Relaxed surfaces of SnMo3 (Pm-3n)

Miller indices refer to the conventional cell with roughly a = 5.1 Å. A slab's termination, or an adsorbate's site, needn't be the most stable one. Unless it was free, the lattice is the bulk crystal's, which may come from another functional.

A (100) slab (36 Mo and 12 Sn atoms), relaxed in PBEsol:
48
Lattice="7.159 0 0 0 7.159 0 0 0 29.7665" pbc="T T F"
Mo 1.79 1.79 7.637
Sn 3.738 3.738 8.174
Sn 7.001 7.001 8.174
Mo 4.403 0.994 8.731
Mo 6.335 2.586 8.731
Mo 0.994 4.403 8.731
Mo 2.586 6.335 8.731
Mo 5.369 5.369 9.729
Mo 1.79 1.79 9.867
Mo 6.307 0.892 11.011
Mo 4.432 2.687 11.011
Mo 2.687 4.432 11.011
Mo 0.892 6.307 11.011
Sn 7.139 3.599 11.156
Sn 3.599 7.139 11.156
Mo 5.369 5.369 12.278
Mo 1.79 1.79 12.417
Mo 4.472 0.897 13.65
Mo 6.266 2.683 13.65
Sn 3.594 3.594 13.572
Mo 0.897 4.472 13.65
Mo 2.683 6.266 13.65
Sn 7.145 7.145 13.572
Mo 1.79 1.79 14.884
Mo 5.369 5.369 14.883
Mo 6.262 0.893 16.117
Mo 4.476 2.687 16.117
Mo 2.687 4.476 16.117
Mo 0.893 6.262 16.117
Sn 3.565 0.014 16.194
Sn 0.014 3.565 16.194
Mo 5.369 5.369 17.349
Mo 1.79 1.79 17.489
Sn 0.02 0.02 18.611
Sn 3.559 3.559 18.611
Mo 4.472 0.852 18.755
Mo 6.267 2.727 18.755
Mo 0.852 4.472 18.755
Mo 2.727 6.267 18.755
Mo 5.369 5.369 19.899
Mo 1.79 1.79 20.038
Mo 6.165 0.824 21.035
Mo 4.573 2.756 21.035
Mo 2.756 4.573 21.035
Mo 0.824 6.165 21.035
Sn 3.421 0.158 21.593
Sn 0.158 3.421 21.593
Mo 5.369 5.369 22.13

A (100) slab (18 Mo and 6 Sn atoms), relaxed in PBEsol with the first 8 atoms held:
24
Lattice="5.0622 0 0 0 5.0622 0 0 0 28.5009" pbc="T T F"
Mo 1.266 0 12.352
Mo 3.797 0 12.352
Sn 2.531 2.531 12.352
Mo 0 2.531 13.618
Sn 0 0 14.883
Mo 2.531 1.266 14.883
Mo 2.531 3.797 14.883
Mo 0 2.531 16.149
Sn 2.531 2.531 7.028
Mo 1.293 0 7.531
Mo 3.769 0 7.531
Mo 0 2.531 8.463
Mo 2.531 1.294 9.777
Mo 2.531 3.769 9.777
Sn 0 0 9.898
Mo 0 2.531 11.013
Sn 2.531 2.531 17.388
Mo 1.24 0 17.488
Mo 3.822 0 17.488
Mo 0 2.531 18.705
Mo 2.531 1.266 19.868
Mo 2.531 3.796 19.868
Sn 0 0 20.257
Mo 0 2.531 20.996

A (210) slab (60 Mo and 20 Sn atoms), relaxed in PBEsol:
80
Lattice="5.0622 0 0 0 22.6387 0 0 0 25.8993" pbc="T T F"
Sn 0 0.053 7.182
Sn 2.531 14.559 7.945
Sn 2.531 3.276 7.953
Mo 0 4.555 8.209
Mo 0 15.813 8.188
Mo 2.531 0.451 8.422
Mo 2.531 6.043 8.602
Mo 1.23 9.284 8.638
Mo 3.832 9.284 8.638
Mo 2.531 11.82 8.59
Mo 2.531 17.317 8.597
Mo 1.232 20.556 8.575
Mo 3.83 20.556 8.575
Mo 0 2.31 9.001
Mo 0 13.626 9.05
Sn 0 18.216 9.324
Sn 0 6.949 9.357
Mo 0 11.333 10.012
Mo 0 0.019 10.103
Mo 2.531 1.765 10.56
Mo 1.275 4.554 10.601
Mo 3.787 4.554 10.601
Mo 2.531 13.104 10.625
Mo 1.278 15.843 10.608
Mo 3.784 15.843 10.608
Mo 2.531 7.348 10.674
Mo 2.531 18.64 10.655
Sn 2.531 10.226 10.838
Sn 2.531 21.541 10.76
Mo 0 20.376 11.22
Mo 0 9.093 11.275
Sn 0 2.306 11.787
Sn 0 13.599 11.842
Mo 0 6.779 12.324
Mo 0 18.087 12.302
Mo 1.24 0.004 12.913
Mo 3.822 0.004 12.913
Mo 2.531 2.845 12.899
Sn 2.531 5.66 12.95
Sn 2.531 16.979 12.95
Mo 2.531 19.8 12.937
Mo 2.531 8.474 13
Mo 1.24 11.316 12.986
Mo 3.822 11.316 12.986
Mo 2.531 14.158 12.963
Mo 0 4.54 13.576
Mo 0 15.871 13.597
Sn 0 9.013 14.112
Sn 0 20.359 14.058
Mo 0 2.226 14.624
Mo 0 13.582 14.679
Sn 2.531 1.093 15.061
Sn 2.531 12.417 15.139
Mo 2.531 3.971 15.226
Mo 2.531 15.318 15.244
Mo 1.275 6.765 15.298
Mo 3.787 6.765 15.298
Mo 2.531 9.554 15.339
Mo 1.278 18.115 15.291
Mo 3.784 18.115 15.291
Mo 2.531 20.854 15.274
Mo 0 11.3 15.797
Mo 0 22.625 15.887
Sn 0 4.37 16.543
Sn 0 15.742 16.575
Mo 0 20.332 16.849
Mo 0 9.009 16.898
Mo 1.23 2.036 17.262
Mo 3.832 2.036 17.262
Mo 2.531 5.277 17.297
Mo 1.232 13.402 17.324
Mo 3.83 13.402 17.324
Mo 2.531 16.641 17.302
Mo 2.531 22.138 17.31
Mo 2.531 10.869 17.478
Mo 0 6.764 17.69
Mo 0 18.145 17.711
Sn 2.531 8.043 17.946
Sn 2.531 19.399 17.954
Sn 0 11.267 18.718

A (211) slab (30 Mo and 10 Sn atoms), relaxed in PBEsol:
40
Lattice="7.159 0 0 0 8.7679 0 0 0 23.8798" pbc="T T F"
Sn 7.002 2.836 7.531
Sn 0.157 7.22 7.531
Mo 2.573 3.675 7.568
Mo 4.586 8.059 7.568
Mo 1.947 0.751 7.86
Mo 5.212 5.135 7.86
Mo 4.302 2.257 8.375
Mo 2.857 6.641 8.375
Mo 6.227 0.692 9.318
Mo 0.932 5.076 9.318
Mo 1.69 2.204 9.803
Mo 5.469 6.588 9.803
Sn 3.542 0.016 9.977
Sn 3.617 4.4 9.977
Mo 6.333 3.641 10.343
Mo 0.826 8.025 10.343
Mo 4.506 2.175 11.386
Mo 2.653 6.559 11.386
Sn 0 1.461 11.94
Mo 1.758 3.653 11.94
Sn 0 5.845 11.94
Mo 5.401 8.037 11.94
Mo 2.653 0.747 12.494
Mo 4.506 5.131 12.494
Mo 6.333 3.666 13.536
Mo 0.826 8.05 13.536
Sn 3.617 2.907 13.903
Sn 3.542 7.29 13.903
Mo 5.469 0.719 14.076
Mo 1.69 5.103 14.076
Mo 0.932 2.231 14.562
Mo 6.227 6.615 14.562
Mo 2.857 0.666 15.504
Mo 4.302 5.05 15.504
Mo 5.212 2.172 16.02
Mo 1.947 6.556 16.02
Sn 0.157 0.087 16.349
Mo 2.573 3.631 16.311
Sn 7.002 4.471 16.349
Mo 4.586 8.015 16.311

A (110) slab (18 Mo and 6 Sn atoms), relaxed in PBEsol:
24
Lattice="5.0622 0 0 0 7.159 0 0 0 25.3185" pbc="T T F"
Sn 0 0.004 7.224
Mo 2.531 0.704 8.258
Mo 0 2.701 8.308
Mo 1.234 5.407 9.173
Mo 3.828 5.407 9.173
Mo 2.531 2.702 9.72
Mo 0 0.956 9.922
Sn 2.531 0.044 10.911
Sn 0 3.57 10.908
Mo 2.531 4.472 11.732
Mo 0 6.243 11.764
Mo 1.266 1.795 12.659
Mo 3.797 1.795 12.659
Mo 0 4.472 13.587
Mo 2.531 6.243 13.554
Sn 0 0.044 14.407
Sn 2.531 3.57 14.411
Mo 2.531 0.956 15.396
Mo 0 2.702 15.599
Mo 1.297 5.407 16.146
Mo 3.765 5.407 16.146
Mo 2.531 2.701 17.01
Mo 0 0.704 17.061
Sn 2.531 0.004 18.095

A (310) slab (84 Mo and 28 Sn atoms), relaxed in PBEsol:
112
Lattice="5.0622 0 0 0 32.0159 0 0 0 25.7856" pbc="T T F"
Sn 2.531 19.33 7.529
Sn 2.531 3.045 7.601
Mo 1.261 29.691 7.707
Mo 3.801 29.691 7.707
Mo 2.531 16.632 7.848
Mo 2.531 0.273 7.931
Sn 0 11.208 7.88
Mo 0 4.248 8.009
Mo 0 20.424 8.016
Sn 0 27.204 7.972
Mo 0 18.107 8.506
Mo 0 1.973 8.595
Mo 2.531 5.688 8.601
Mo 2.531 21.86 8.664
Mo 1.226 8.888 8.981
Mo 3.837 8.888 8.981
Sn 2.531 14.219 9.047
Mo 2.531 11.405 9.163
Mo 0 15.688 9.231
Mo 1.269 25.052 9.241
Mo 3.793 25.052 9.241
Mo 0 31.603 9.256
Sn 0 6.476 9.446
Mo 2.531 27.636 9.396
Sn 0 22.636 9.503
Mo 0 13.248 9.937
Mo 2.531 17.309 10.002
Sn 2.531 30.449 9.976
Mo 2.531 1.287 10.108
Mo 0 29.236 10.255
Mo 1.281 3.976 10.418
Mo 3.781 3.976 10.418
Mo 1.283 20.088 10.393
Mo 3.779 20.088 10.393
Mo 0 10.815 10.749
Mo 2.531 6.734 10.819
Mo 2.531 22.85 10.925
Mo 0 26.877 11.03
Sn 2.531 9.591 11.268
Sn 0 17.685 11.261
Sn 0 1.603 11.371
Mo 2.531 12.457 11.4
Mo 0 8.388 11.585
Sn 2.531 25.707 11.596
Mo 1.287 15.183 11.787
Mo 3.775 15.183 11.787
Mo 0 24.441 11.766
Mo 2.531 28.442 11.847
Mo 1.234 31.222 12.246
Mo 3.828 31.222 12.246
Mo 0 5.986 12.382
Mo 0 22.003 12.423
Mo 2.531 18.059 12.457
Mo 2.531 2.009 12.566
Sn 0 12.822 12.71
Sn 2.531 4.802 12.893
Sn 2.531 20.81 12.893
Sn 0 28.798 13.076
Mo 2.531 7.596 13.22
Mo 2.531 23.561 13.329
Mo 0 3.619 13.404
Mo 0 19.617 13.363
Mo 1.234 10.399 13.54
Mo 3.828 10.399 13.54
Mo 2.531 13.179 13.938
Mo 0 17.18 14.019
Mo 1.287 26.437 13.999
Mo 3.775 26.437 13.999
Mo 0 1.217 14.201
Sn 2.531 15.914 14.19
Sn 0 8.002 14.414
Mo 2.531 29.164 14.386
Sn 2.531 0.014 14.517
Sn 0 23.936 14.524
Mo 0 14.744 14.755
Mo 2.531 18.771 14.86
Mo 2.531 2.87 14.967
Mo 0 30.806 15.037
Mo 1.281 5.629 15.367
Mo 3.781 5.629 15.367
Mo 1.283 21.533 15.393
Mo 3.779 21.533 15.393
Mo 0 12.384 15.53
Mo 2.531 8.318 15.678
Sn 2.531 11.171 15.81
Mo 2.531 24.312 15.783
Mo 0 28.372 15.849
Sn 0 3.129 16.339
Sn 0 18.984 16.282
Mo 2.531 13.985 16.39
Mo 0 10.018 16.53
Mo 1.269 16.569 16.544
Mo 3.793 16.569 16.544
Mo 0 25.932 16.554
Mo 2.531 30.216 16.622
Sn 2.531 27.401 16.739
Mo 1.226 0.716 16.804
Mo 3.837 0.716 16.804
Mo 2.531 19.761 17.122
Mo 2.531 3.917 17.185
Mo 0 7.631 17.191
Mo 0 23.513 17.279
Mo 0 5.357 17.777
Sn 0 14.416 17.814
Mo 0 21.197 17.77
Mo 2.531 9.332 17.854
Mo 2.531 24.989 17.938
Sn 0 30.413 17.905
Mo 1.261 11.93 18.079
Mo 3.801 11.93 18.079
Sn 2.531 6.56 18.184
Sn 2.531 22.291 18.257
